Relaxed point defects in Ba2GeP2 (P21/c)

Each is one defect in a periodic cell, named by the atoms that it adds and removes. Nearby atoms may have rearranged, and its site needn't be the most stable one. Unless it was free, the lattice is the bulk crystal's, which may come from another functional.

Ba in place of one Ge atom (Ba25Ge11P24, charge -4), relaxed in r2SCAN+rVV10:
60
Lattice="0 -9.5361 0 -6.4925 0 -7.2097 12.6968 0 -14.397" pbc="T T T"
Ba 5.686 -3.326 -19.985
Ba 5.689 -8.099 -19.9
Ge 8.02 -5.356 -18.121
P 7.234 -7.493 -17.283
Ba 9.204 -1.438 -17.229
P 6.875 -3.638 -16.935
Ba 4.265 -1.682 -16.41
Ba 4.651 -5.83 -16.221
P 11.043 -8.574 -15.659
P 11.042 -3.773 -15.732
P 2.201 -3.91 -15.591
P 2.684 -8.548 -15.382
Ba 9.079 -6.146 -15.05
Ba 6.217 -8.648 -14.738
Ge 9.311 -9.453 -14.18
Ge 1.271 -0.547 -14.242
Ba -0.554 -3.279 -13.692
Ba 8.014 -3.078 -13.638
P 5.888 -5.879 -13.165
P 5.563 -1.311 -12.919
Ba 3.516 -3.554 -12.621
Ba 3.592 -8.293 -12.242
P 10.009 -0.919 -12.1
P 1.319 -1.009 -11.953
P 1.375 -5.85 -11.856
P 9.948 -5.547 -11.924
Ba -0.843 -8.059 -11.525
Ba 8.021 -8.024 -11.354
Ge -2.348 -5.08 -10.953
Ge 5.957 -5.489 -10.837
Ge 0.013 -4.522 -10.595
Ge 8.331 -4.473 -10.632
Ba -1.503 -1.578 -10.062
Ba 6.802 -1.641 -10.085
P -3.738 -3.805 -9.657
P -3.671 -8.607 -9.59
P 4.731 -3.918 -9.573
P 4.916 -8.6 -9.436
Ba 2.65 -1.409 -9.045
Ba 2.671 -6.175 -8.864
P 0.416 -8.587 -8.369
P 0.369 -3.864 -8.438
Ba 6.779 -6.469 -7.86
Ba -1.817 -6.296 -7.911
Ge -3.357 -9.199 -7.4
Ge 5.328 -9.441 -7.349
Ge -0.994 -0.278 -7.045
Ba -2.54 -3.162 -6.489
P -4.733 -5.59 -6.054
P -4.754 -0.903 -6.082
P 3.811 -5.703 -5.906
P 3.781 -0.954 -5.947
Ba 1.531 -3.386 -5.458
Ba 1.603 -8.149 -5.337
P -0.623 -0.893 -4.876
P -0.642 -5.633 -4.8
Ba -2.721 -7.911 -4.384
Ge -2.223 -4.397 -3.521
Ba 0.497 -1.295 -1.895
Ba 0.525 -6.091 -1.799

Ba in place of one Ge atom (Ba25Ge11P24, charge -1, atomic moments summing to 0.4 μB), relaxed in r2SCAN+rVV10:
60
Lattice="0 -9.5361 0 -6.4925 0 -7.2097 12.6968 0 -14.397" pbc="T T T"
Ba 5.716 -3.369 -19.991
Ba 5.812 -8.158 -19.888
Ge 8.044 -5.401 -18.122
P 7.264 -7.568 -17.252
Ba 9.18 -1.465 -17.301
P 6.897 -3.691 -16.923
Ba 4.398 -1.673 -16.391
Ba 4.72 -5.86 -16.233
P 11.009 -3.788 -15.723
P 11.058 -8.631 -15.605
P 2.279 -3.861 -15.62
P 2.624 -8.614 -15.421
Ba 9.101 -6.175 -15.064
Ba 6.243 -8.594 -14.672
Ge 1.108 -0.367 -14.2
Ge 9.41 -0.023 -14.193
Ba -0.535 -3.273 -13.676
Ba 7.98 -3.125 -13.687
P 5.897 -5.886 -13.114
P 5.589 -1.308 -12.931
Ba 3.519 -3.564 -12.606
Ba 3.551 -8.332 -12.27
P 10.013 -0.927 -12.102
P 1.309 -1.039 -12.016
P 1.38 -5.851 -11.882
P 9.975 -5.621 -11.924
Ba -0.838 -8.046 -11.471
Ba 7.983 -8.047 -11.337
Ge -2.339 -5.084 -10.984
Ge 6.197 -5.189 -10.946
Ge 0.009 -4.536 -10.606
Ge 8.495 -4.471 -10.622
Ba -1.532 -1.605 -10.086
Ba 6.847 -1.625 -10.1
P -3.735 -3.839 -9.681
P -3.679 -8.627 -9.578
P 4.787 -4.003 -9.594
P 4.886 -8.619 -9.454
Ba 2.564 -1.42 -9.058
Ba 2.606 -6.197 -8.859
P 0.416 -8.607 -8.375
P 0.37 -3.876 -8.449
Ba -1.828 -6.318 -7.92
Ba 6.77 -6.39 -7.843
Ge -3.338 -9.265 -7.412
Ge 5.242 -9.292 -7.318
Ge -0.99 -0.298 -7.045
Ba -2.518 -3.213 -6.506
P -4.726 -0.962 -6.084
P -4.733 -5.63 -6.048
P 3.793 -0.983 -6.041
P 3.828 -5.721 -5.941
Ba 1.518 -3.42 -5.464
Ba 1.607 -8.164 -5.32
P -0.623 -0.916 -4.883
P -0.642 -5.654 -4.788
Ba -2.698 -7.939 -4.39
Ge -2.215 -4.412 -3.524
Ba 0.516 -1.358 -1.906
Ba 0.54 -6.104 -1.799

Ba in place of one Ge atom (Ba25Ge11P24, charge -3, atomic moments summing to 0.4 μB), relaxed in r2SCAN+rVV10:
60
Lattice="0 -9.5361 0 -6.4925 0 -7.2097 12.6968 0 -14.397" pbc="T T T"
Ba 5.686 -3.331 -19.986
Ba 5.7 -8.12 -19.893
Ge 8.023 -5.363 -18.121
P 7.232 -7.501 -17.277
Ba 9.213 -1.449 -17.233
P 6.879 -3.646 -16.929
Ba 4.308 -1.675 -16.418
Ba 4.686 -5.838 -16.218
P 11.035 -3.783 -15.727
P 11.039 -8.6 -15.646
P 2.233 -3.887 -15.591
P 2.631 -8.587 -15.395
Ba 9.085 -6.163 -15.05
Ba 6.246 -8.648 -14.725
Ge 9.312 -9.465 -14.169
Ge 1.162 -0.449 -14.215
Ba -0.543 -3.279 -13.685
Ba 7.995 -3.085 -13.659
P 5.881 -5.878 -13.145
P 5.558 -1.297 -12.895
Ba 3.528 -3.56 -12.613
Ba 3.573 -8.313 -12.261
P 9.982 -0.934 -12.085
P 1.304 -1.024 -11.981
P 1.377 -5.844 -11.865
P 9.97 -5.576 -11.915
Ba -0.839 -8.042 -11.487
Ba 8.014 -8.018 -11.362
Ge -2.349 -5.077 -10.965
Ge 6.104 -5.337 -10.885
Ge 0.008 -4.523 -10.598
Ge 8.44 -4.418 -10.637
Ba -1.524 -1.59 -10.074
Ba 6.82 -1.622 -10.088
P -3.742 -3.819 -9.665
P -3.669 -8.61 -9.584
P 4.758 -3.958 -9.582
P 4.873 -8.614 -9.433
Ba 2.611 -1.418 -9.057
Ba 2.635 -6.177 -8.862
P 0.418 -8.592 -8.371
P 0.365 -3.863 -8.441
Ba 6.765 -6.427 -7.861
Ba -1.826 -6.296 -7.909
Ge -3.349 -9.221 -7.403
Ge 5.263 -9.329 -7.306
Ge -0.993 -0.283 -7.046
Ba -2.543 -3.174 -6.487
P -4.738 -5.602 -6.052
P -4.747 -0.912 -6.078
P 3.778 -0.982 -5.996
P 3.816 -5.709 -5.919
Ba 1.514 -3.405 -5.453
Ba 1.603 -8.155 -5.327
P -0.618 -0.897 -4.882
P -0.648 -5.649 -4.798
Ba -2.727 -7.924 -4.381
Ge -2.221 -4.406 -3.519
Ba 0.5 -1.312 -1.894
Ba 0.521 -6.104 -1.794

Ba in place of one P atom (Ba25Ge12P23, charge +1), loosely relaxed in r2SCAN+rVV10:
60
Lattice="0 -9.5361 0 -6.4925 0 -7.2097 12.6968 0 -14.397" pbc="T T T"
Ba 5.653 -7.615 -20.283
Ba 5.603 -3.361 -20.014
Ge 7.95 -5.395 -18.141
Ba 6.515 -0.261 -17.859
Ba 9.559 -1.754 -17.138
P 6.843 -3.547 -16.978
Ba 4.778 -6.039 -16.146
Ba 4.265 -1.647 -15.805
P 10.846 -8.69 -15.691
P 10.997 -4.097 -15.618
P 2.508 -8.542 -15.525
P 2.355 -4.024 -15.523
Ba 8.759 -6.32 -15.139
Ge 7.113 -9.457 -14.627
Ge 1.08 -0.233 -14.183
Ge 9.477 -0.103 -14.07
Ba -0.473 -3.197 -13.655
Ba 8.057 -3.184 -13.654
P 5.88 -5.599 -13.149
P 5.861 -0.973 -13.008
Ba 3.718 -8.124 -12.476
Ba 3.546 -3.428 -12.472
P 1.421 -0.878 -12.027
P 1.421 -5.722 -11.902
P 9.952 -5.651 -11.883
P 10.097 -0.739 -11.918
Ba 7.789 -7.968 -11.474
Ba -0.785 -7.946 -11.496
Ge 6.207 -5.052 -10.956
Ge -2.304 -4.984 -11.001
Ge 0.036 -4.458 -10.59
Ge 8.535 -4.462 -10.547
Ba -1.474 -1.517 -10.08
Ba 6.999 -1.543 -10.002
P -3.696 -3.731 -9.683
P -3.673 -8.599 -9.588
P 4.831 -3.851 -9.582
P 4.868 -8.614 -9.511
Ba 2.561 -1.325 -9.048
Ba 2.641 -6.126 -8.89
P 0.409 -8.543 -8.364
P 0.381 -3.801 -8.433
Ba 6.696 -6.346 -7.866
Ba -1.79 -6.217 -7.93
Ge 5.215 -9.268 -7.353
Ge -3.291 -9.139 -7.421
Ge -0.966 -0.224 -7.013
Ba -2.552 -3.121 -6.42
P -4.713 -5.474 -6.086
P -4.79 -0.707 -6.055
P 3.809 -0.939 -6.023
P 3.832 -5.635 -5.943
Ba 1.526 -3.359 -5.481
Ba 1.661 -8.118 -5.358
P -0.662 -5.681 -4.836
P -0.624 -0.833 -4.846
Ba -2.763 -7.898 -4.396
Ge -2.224 -4.587 -3.485
Ba 0.689 -6.043 -1.945
Ba 0.614 -1.354 -1.885

Ba in place of one P atom (Ba25Ge12P23, charge +3), loosely relaxed in r2SCAN+rVV10:
60
Lattice="0 -9.5361 0 -6.4925 0 -7.2097 12.6968 0 -14.397" pbc="T T T"
Ba 5.834 -3.347 -20.084
Ba 5.871 -8.195 -19.847
Ge 8.129 -4.916 -18.204
Ba 9.346 -1.559 -17.402
P 6.816 -9.174 -16.896
Ba 3.937 -0.958 -16.271
Ba 4.681 -6.655 -16.152
Ba 6.089 -3.412 -15.819
P 10.873 -3.906 -15.659
P 11.025 -8.681 -15.626
P 2.741 -3.963 -15.601
P 2.234 -8.305 -15.489
Ba 8.914 -6.482 -15.109
Ge 7.232 -9.479 -14.685
Ge 9.611 -0.274 -14.257
Ge 0.955 -0.226 -14.237
Ba -0.511 -3.145 -13.646
Ba 8.511 -3.195 -13.37
P 5.814 -1.187 -13.389
P 6.087 -5.534 -13.309
Ba 3.504 -3.431 -12.551
Ba 3.635 -8.108 -12.488
P 1.403 -0.863 -12.098
P 1.387 -5.72 -11.963
P 9.956 -0.747 -12.043
P 10.171 -5.693 -11.849
Ba 7.727 -7.927 -11.575
Ba -0.825 -7.977 -11.532
Ge -2.339 -5.027 -11.025
Ge 6.346 -4.999 -11.034
Ge -0.004 -4.493 -10.612
Ge 8.718 -4.536 -10.511
Ba -1.532 -1.549 -10.102
Ba 6.863 -1.549 -10.127
P 4.881 -3.886 -9.681
P -3.732 -3.82 -9.677
P -3.708 -8.622 -9.61
P 4.827 -8.612 -9.599
Ba 2.474 -1.351 -9.083
Ba 2.584 -6.149 -8.913
P 0.344 -3.851 -8.451
P 0.38 -8.582 -8.378
Ba -1.82 -6.325 -7.957
Ba 6.6 -6.208 -7.885
Ge -3.352 -9.257 -7.45
Ge 5.114 -9.234 -7.426
Ge -1.018 -0.273 -7.046
Ba -2.551 -3.241 -6.505
P -4.743 -0.977 -6.126
P 3.747 -0.915 -6.084
P -4.725 -5.716 -5.983
P 3.81 -5.637 -5.986
Ba 1.514 -3.375 -5.492
Ba 1.593 -8.125 -5.349
P -0.68 -0.883 -4.876
P -0.681 -5.664 -4.753
Ba -2.9 -7.958 -4.428
Ge -2.207 -4.732 -3.366
Ba 0.586 -1.399 -1.966
Ba 0.65 -6.143 -1.77

Ba in place of one P atom (Ba25Ge12P23, charge -1), loosely relaxed in r2SCAN+rVV10:
60
Lattice="0 -9.5361 0 -6.4925 0 -7.2097 12.6968 0 -14.397" pbc="T T T"
Ba 5.596 -7.61 -20.215
Ba 5.49 -3.264 -20.015
Ge 7.934 -5.466 -18.149
Ba 6.699 -0.305 -17.785
P 6.865 -3.607 -17.009
Ba 9.626 -1.842 -16.956
Ba 4.755 -6.06 -16.192
Ba 4.314 -1.539 -15.829
P 10.909 -8.671 -15.65
P 11.017 -4.204 -15.612
P 2.425 -8.549 -15.503
P 2.353 -3.973 -15.549
Ba 8.771 -6.448 -15.126
Ge 7.147 -9.463 -14.599
Ge 1.006 -0.202 -14.152
Ge 9.682 -0.471 -14.044
Ba 7.9 -3.219 -13.752
Ba -0.504 -3.188 -13.665
P 5.804 -5.641 -13.125
P 5.826 -1.001 -12.964
Ba 3.715 -8.168 -12.512
Ba 3.534 -3.394 -12.514
P 1.347 -0.884 -12.004
P 1.411 -5.722 -11.915
P 9.887 -5.57 -11.929
P 10.257 -0.499 -11.714
Ba 7.771 -7.97 -11.55
Ba -0.805 -7.946 -11.49
Ge -2.32 -5.001 -10.995
Ge 6.156 -5.039 -10.958
Ge 0.03 -4.439 -10.61
Ge 8.478 -4.42 -10.567
Ba -1.504 -1.532 -10.073
Ba 6.977 -1.503 -9.996
P -3.724 -3.762 -9.681
P -3.646 -8.606 -9.604
P 4.786 -3.823 -9.572
P 4.827 -8.598 -9.499
Ba 2.539 -1.333 -9.055
Ba 2.627 -6.119 -8.903
P 0.407 -8.533 -8.369
P 0.359 -3.809 -8.438
Ba 6.69 -6.332 -7.872
Ba -1.803 -6.209 -7.908
Ge -3.297 -9.129 -7.424
Ge 5.144 -9.244 -7.33
Ge -0.966 -0.251 -7.034
Ba -2.603 -3.108 -6.361
P -4.74 -5.466 -6.092
P -4.8 -0.7 -6.1
P 3.75 -0.968 -6.017
P 3.82 -5.649 -5.944
Ba 1.484 -3.405 -5.473
Ba 1.639 -8.125 -5.367
P -0.616 -0.862 -4.859
P -0.65 -5.748 -4.848
Ba -2.738 -7.954 -4.376
Ge -2.218 -4.663 -3.477
Ba 0.654 -6.124 -1.911
Ba 0.592 -1.334 -1.869

Ba in place of one P atom (Ba25Ge12P23, charge +2, atomic moments summing to 0.4 μB), loosely relaxed in r2SCAN+rVV10:
60
Lattice="0 -9.5361 0 -6.4925 0 -7.2097 12.6968 0 -14.397" pbc="T T T"
Ba 5.623 -7.647 -20.317
Ba 5.596 -3.379 -19.997
Ge 8.068 -5.227 -18.166
Ba 6.497 -0.299 -17.868
Ba 9.562 -1.752 -17.131
P 6.863 -3.534 -16.964
Ba 4.734 -6.055 -16.131
Ba 4.216 -1.613 -15.772
P 10.809 -8.672 -15.716
P 11.03 -4.092 -15.626
P 2.498 -8.523 -15.522
P 2.35 -4.029 -15.533
Ba 8.709 -6.306 -15.096
Ge 7.081 -9.424 -14.619
Ge 1.077 -0.228 -14.184
Ge 9.45 -0.095 -14.093
Ba -0.467 -3.201 -13.655
Ba 8.037 -3.155 -13.622
P 5.876 -5.593 -13.157
P 5.845 -0.958 -13.012
Ba 3.699 -8.112 -12.461
Ba 3.533 -3.431 -12.467
P 1.424 -0.881 -12.032
P 10.092 -0.749 -11.951
P 1.415 -5.718 -11.902
P 9.956 -5.657 -11.899
Ba 7.779 -7.977 -11.457
Ba -0.776 -7.95 -11.503
Ge 6.205 -5.053 -10.962
Ge -2.304 -4.984 -10.997
Ge 0.032 -4.465 -10.586
Ge 8.533 -4.464 -10.558
Ba -1.462 -1.514 -10.088
Ba 6.981 -1.552 -10.003
P -3.692 -3.723 -9.675
P -3.664 -8.605 -9.589
P 4.827 -3.862 -9.587
P 4.865 -8.614 -9.512
Ba 2.563 -1.334 -9.057
Ba 2.639 -6.132 -8.887
P 0.411 -8.558 -8.353
P 0.366 -3.811 -8.425
Ba 6.679 -6.341 -7.864
Ba -1.777 -6.247 -7.938
Ge 5.216 -9.272 -7.361
Ge -3.286 -9.159 -7.427
Ge -0.962 -0.244 -7.013
Ba -2.571 -3.13 -6.448
P -4.712 -5.498 -6.07
P 3.818 -0.94 -6.023
P -4.792 -0.71 -6.046
P 3.826 -5.638 -5.936
Ba 1.559 -3.339 -5.494
Ba 1.688 -8.146 -5.363
P -0.635 -5.665 -4.819
P -0.637 -0.849 -4.841
Ba -2.771 -7.918 -4.422
Ge -2.133 -4.624 -3.445
Ba 0.756 -6.05 -1.941
Ba 0.627 -1.341 -1.895

Ge in place of one Ba atom (Ba23Ge13P24, charge +2), relaxed in r2SCAN+rVV10:
60
Lattice="0 -9.5361 0 -6.4925 0 -7.2097 12.6968 0 -14.397" pbc="T T T"
Ba 5.539 -3.369 -19.865
Ba 5.792 -8.206 -19.747
Ge 8.23 -4.997 -18.183
Ba 9.13 -1.541 -17.301
P 6.854 -3.791 -16.86
P 6.946 -8.609 -16.784
Ba 4.598 -1.353 -16.281
Ba 4.713 -6.167 -16.117
P 10.966 -3.852 -15.765
P 2.419 -3.869 -15.659
P 2.442 -8.592 -15.562
P 11.048 -8.613 -15.548
Ba 8.815 -6.324 -15.112
Ge 7.269 -9.286 -14.625
Ge 9.61 -0.254 -14.211
Ge 1.035 -0.238 -14.2
Ba -0.495 -3.165 -13.697
Ba 8.048 -3.2 -13.718
P 5.862 -0.936 -13.273
P 5.909 -5.681 -13.178
Ba 3.594 -3.387 -12.683
Ba 3.701 -8.19 -12.53
P 1.385 -5.741 -12.052
P 9.993 -5.745 -11.96
P 1.392 -0.918 -12.049
P 9.958 -0.864 -12.045
Ba -0.825 -8.085 -11.452
Ba 7.764 -8 -11.524
Ge -2.398 -4.984 -11.156
Ge 6.245 -5.006 -11.035
Ge 0.005 -4.667 -10.647
Ge 8.597 -4.541 -10.598
Ba 7.025 -1.557 -10.067
Ba -1.581 -1.679 -9.885
P -3.817 -3.898 -9.801
P 4.83 -3.87 -9.666
P 4.868 -8.654 -9.555
P -3.709 -8.676 -9.485
Ba 2.583 -1.352 -9.089
Ba 2.672 -6.202 -9.007
P 0.443 -3.862 -8.603
P 0.344 -8.592 -8.297
Ba 6.702 -6.334 -7.924
Ba -1.897 -6.02 -7.807
Ge -3.341 -9.326 -7.356
Ge 5.175 -9.271 -7.369
Ge -1.006 -0.174 -6.87
P 3.796 -5.646 -6.066
P -4.71 -5.36 -6.053
Ge -3.28 -3.317 -6.073
P -4.674 -1.227 -6.048
P 3.779 -0.953 -6.011
Ba 1.317 -3.353 -5.571
Ba 1.69 -8.131 -5.298
P -0.645 -5.798 -4.721
P -0.66 -0.763 -4.748
Ba -2.887 -7.934 -4.286
Ge -2.048 -4.47 -3.552
Ba 0.511 -1.446 -1.871
Ba 0.552 -6.19 -1.757

Ge in place of one Ba atom (Ba23Ge13P24, charge -2), relaxed in r2SCAN+rVV10:
60
Lattice="0 -9.5361 0 -6.4925 0 -7.2097 12.6968 0 -14.397" pbc="T T T"
Ba 5.59 -3.337 -19.933
Ba 5.899 -8.166 -19.712
Ge 7.848 -5.439 -18.115
Ba 9.129 -1.569 -17.322
P 6.824 -3.716 -16.888
P 6.991 -8.676 -16.697
Ba 4.676 -1.383 -16.256
Ba 4.815 -6.12 -16.191
P 10.892 -3.843 -15.814
P 2.441 -3.877 -15.667
P 2.472 -8.605 -15.551
P 11.097 -8.594 -15.478
Ba 8.82 -6.379 -15.157
Ge 7.32 -9.386 -14.573
Ge 1.04 -0.272 -14.218
Ge 9.689 -0.346 -14.191
Ba 8.07 -3.253 -13.744
Ba -0.552 -3.18 -13.71
P 5.903 -5.707 -13.171
P 5.878 -0.981 -13.169
Ba 3.572 -3.435 -12.68
Ba 3.695 -8.192 -12.536
P 1.389 -0.927 -12.052
P 1.412 -5.781 -12.01
P 10 -5.743 -11.978
P 10.011 -0.842 -11.977
Ba 7.791 -8.008 -11.527
Ba -0.825 -8.038 -11.444
Ge -2.352 -5.075 -11.078
Ge 6.255 -5.062 -11.009
Ge 0.025 -4.484 -10.713
Ge 8.606 -4.511 -10.63
Ba 7.062 -1.571 -10.058
Ba -1.636 -1.661 -9.888
P -3.836 -3.881 -9.839
P 4.835 -3.842 -9.687
P 4.885 -8.635 -9.553
P -3.707 -8.626 -9.494
Ba 2.537 -1.299 -9.081
Ba 2.641 -6.155 -8.975
P 0.484 -3.833 -8.59
P 0.357 -8.525 -8.293
Ba 6.756 -6.329 -7.912
Ba -1.908 -5.975 -7.829
Ge 5.175 -9.236 -7.356
Ge -3.326 -9.18 -7.311
Ge -1.004 -0.248 -6.917
P -4.691 -5.279 -6.078
Ge -3.181 -3.261 -6.103
P -4.622 -1.218 -6.068
P 3.816 -5.662 -6.047
P 3.755 -0.924 -6.026
Ba 1.26 -3.401 -5.551
Ba 1.618 -8.079 -5.284
P -0.62 -0.741 -4.755
P -0.703 -5.776 -4.736
Ba -2.856 -7.926 -4.283
Ge -2.349 -4.496 -3.677
Ba 0.526 -1.426 -1.886
Ba 0.489 -6.113 -1.784

Ge in place of one Ba atom (Ba23Ge13P24, charge -4), loosely relaxed in r2SCAN+rVV10:
60
Lattice="0 -9.5361 0 -6.4925 0 -7.2097 12.6968 0 -14.397" pbc="T T T"
Ba 5.636 -3.334 -19.949
Ba 6.027 -8.219 -19.747
Ge 7.894 -5.438 -18.111
Ba 9.168 -1.58 -17.325
P 6.842 -3.732 -16.862
P 7.008 -8.68 -16.697
Ba 4.695 -1.386 -16.262
Ba 4.827 -6.133 -16.212
P 10.914 -3.869 -15.79
P 2.453 -3.878 -15.675
P 2.479 -8.592 -15.572
P 11.092 -8.607 -15.446
Ba 8.851 -6.397 -15.166
Ge 7.336 -9.408 -14.573
Ge 9.706 -0.376 -14.172
Ge 1.046 -0.279 -14.242
Ba 8.084 -3.265 -13.747
Ba -0.585 -3.157 -13.69
P 5.907 -5.707 -13.178
P 5.872 -0.989 -13.169
Ba 3.552 -3.443 -12.665
Ba 3.682 -8.19 -12.545
P 1.398 -0.92 -12.071
P 1.405 -5.791 -12.039
P 10.007 -5.736 -11.991
P 10.008 -0.863 -11.954
Ba 7.81 -8.012 -11.537
Ba -0.849 -8.064 -11.43
Ge -2.378 -5.094 -11.089
Ge 6.248 -5.075 -11.007
Ge 0.014 -4.48 -10.732
Ge 8.609 -4.513 -10.639
Ba 7.05 -1.581 -10.064
P -3.871 -3.905 -9.853
Ba -1.685 -1.69 -9.753
P 4.828 -3.853 -9.688
P 4.893 -8.642 -9.586
P -3.669 -8.625 -9.545
Ba 2.592 -6.183 -8.962
Ba 2.427 -1.226 -9.035
P 0.492 -3.863 -8.617
P 0.34 -8.42 -8.272
Ba 6.74 -6.316 -7.91
Ba -1.88 -5.992 -7.823
Ge 5.169 -9.225 -7.379
Ge -3.519 -8.921 -7.215
Ge -1.07 -0.379 -6.973
P 3.812 -5.624 -6.074
P -4.662 -5.251 -6.055
Ge -3.202 -3.266 -6.119
P -4.604 -1.272 -6.075
P 3.758 -0.902 -6.052
Ba 1.146 -3.333 -5.589
Ba 1.568 -8.056 -5.294
P -0.666 -5.769 -4.703
P -0.61 -0.691 -4.708
Ba -2.778 -7.959 -4.294
Ge -2.302 -4.494 -3.656
Ba 0.554 -1.389 -1.921
Ba 0.568 -6.191 -1.751

Ge in place of one Ba atom (Ba23Ge13P24, charge +1, atomic moments summing to 0.4 μB), loosely relaxed in r2SCAN+rVV10:
60
Lattice="0 -9.5361 0 -6.4925 0 -7.2097 12.6968 0 -14.397" pbc="T T T"
Ba 5.543 -3.376 -19.881
Ba 5.805 -8.223 -19.752
Ge 8.239 -5.008 -18.181
Ba 9.128 -1.544 -17.311
P 6.853 -3.789 -16.871
P 6.947 -8.609 -16.782
Ba 4.599 -1.347 -16.281
Ba 4.705 -6.157 -16.13
P 10.971 -3.848 -15.771
P 2.424 -3.862 -15.669
P 2.446 -8.59 -15.558
P 11.048 -8.609 -15.543
Ba 8.819 -6.323 -15.117
Ge 7.267 -9.259 -14.608
Ge 1.037 -0.262 -14.211
Ge 9.607 -0.264 -14.22
Ba -0.512 -3.181 -13.716
Ba 8.04 -3.2 -13.71
P 5.857 -0.937 -13.274
P 5.901 -5.681 -13.186
Ba 3.577 -3.404 -12.685
Ba 3.692 -8.186 -12.533
P 9.955 -0.87 -12.05
P 1.393 -5.757 -12.022
P 9.992 -5.75 -11.968
P 1.388 -0.92 -12.048
Ba -0.818 -8.064 -11.455
Ba 7.762 -7.991 -11.515
Ge -2.378 -5.005 -11.115
Ge 6.242 -5.034 -11.025
Ge 0.017 -4.6 -10.653
Ge 8.589 -4.517 -10.622
Ba 7.028 -1.562 -10.084
Ba -1.595 -1.652 -9.895
P -3.814 -3.886 -9.788
P 4.822 -3.858 -9.679
P 4.868 -8.643 -9.553
P -3.698 -8.66 -9.482
Ba 2.567 -1.334 -9.088
Ba 2.657 -6.192 -8.977
P 0.447 -3.855 -8.577
P 0.335 -8.591 -8.279
Ba 6.721 -6.329 -7.932
Ba -1.887 -6.038 -7.803
Ge 5.181 -9.265 -7.369
Ge -3.342 -9.274 -7.323
Ge -1.018 -0.246 -6.881
Ge -3.319 -3.321 -6.127
P -4.68 -1.248 -6.051
P 3.803 -5.661 -6.036
P -4.722 -5.39 -6.044
P 3.78 -0.955 -6.019
Ba 1.327 -3.365 -5.558
Ba 1.678 -8.151 -5.296
P -0.633 -5.799 -4.717
P -0.654 -0.769 -4.734
Ba -2.864 -7.934 -4.288
Ge -2.042 -4.459 -3.568
Ba 0.529 -1.431 -1.878
Ba 0.564 -6.191 -1.761

Ge in place of one Ba atom (Ba23Ge13P24, charge -1, atomic moments summing to 0.5 μB), relaxed in r2SCAN+rVV10:
60
Lattice="0 -9.5361 0 -6.4925 0 -7.2097 12.6968 0 -14.397" pbc="T T T"
Ba 5.566 -3.367 -19.918
Ba 5.873 -8.197 -19.738
Ge 8.068 -5.246 -18.112
Ba 9.119 -1.575 -17.335
P 6.824 -3.74 -16.882
P 6.964 -8.647 -16.741
Ba 4.637 -1.361 -16.269
Ba 4.764 -6.134 -16.166
P 10.93 -3.849 -15.795
P 2.437 -3.866 -15.674
P 2.459 -8.591 -15.558
P 11.074 -8.603 -15.506
Ba 8.828 -6.354 -15.134
Ge 7.288 -9.31 -14.585
Ge 1.041 -0.275 -14.222
Ge 9.644 -0.31 -14.214
Ba -0.542 -3.196 -13.699
Ba 8.049 -3.231 -13.723
P 5.902 -5.694 -13.181
P 5.865 -0.958 -13.22
Ba 3.563 -3.427 -12.682
Ba 3.683 -8.178 -12.534
P 1.39 -0.919 -12.054
P 1.408 -5.769 -12.003
P 9.997 -5.754 -11.973
P 9.98 -0.859 -12.022
Ba -0.818 -8.028 -11.453
Ba 7.774 -7.999 -11.522
Ge -2.348 -5.069 -11.067
Ge 6.246 -5.055 -11.015
Ge 0.021 -4.492 -10.692
Ge 8.597 -4.51 -10.634
Ba 7.039 -1.571 -10.074
Ba -1.616 -1.655 -9.909
P -3.821 -3.877 -9.804
P 4.825 -3.846 -9.688
P 4.877 -8.634 -9.554
P -3.704 -8.641 -9.477
Ba 2.537 -1.315 -9.078
Ba 2.628 -6.16 -8.962
P 0.469 -3.839 -8.566
P 0.335 -8.568 -8.285
Ba 6.739 -6.321 -7.913
Ba -1.884 -6.003 -7.825
Ge 5.179 -9.242 -7.363
Ge -3.34 -9.209 -7.297
Ge -1.019 -0.278 -6.9
Ge -3.27 -3.297 -6.158
P -4.717 -5.344 -6.055
P -4.66 -1.253 -6.064
P 3.806 -5.664 -6.032
P 3.773 -0.938 -6.026
Ba 1.308 -3.4 -5.547
Ba 1.645 -8.118 -5.293
P -0.661 -5.791 -4.721
P -0.637 -0.757 -4.739
Ba -2.846 -7.926 -4.279
Ge -2.17 -4.427 -3.652
Ba 0.534 -1.441 -1.893
Ba 0.539 -6.148 -1.775
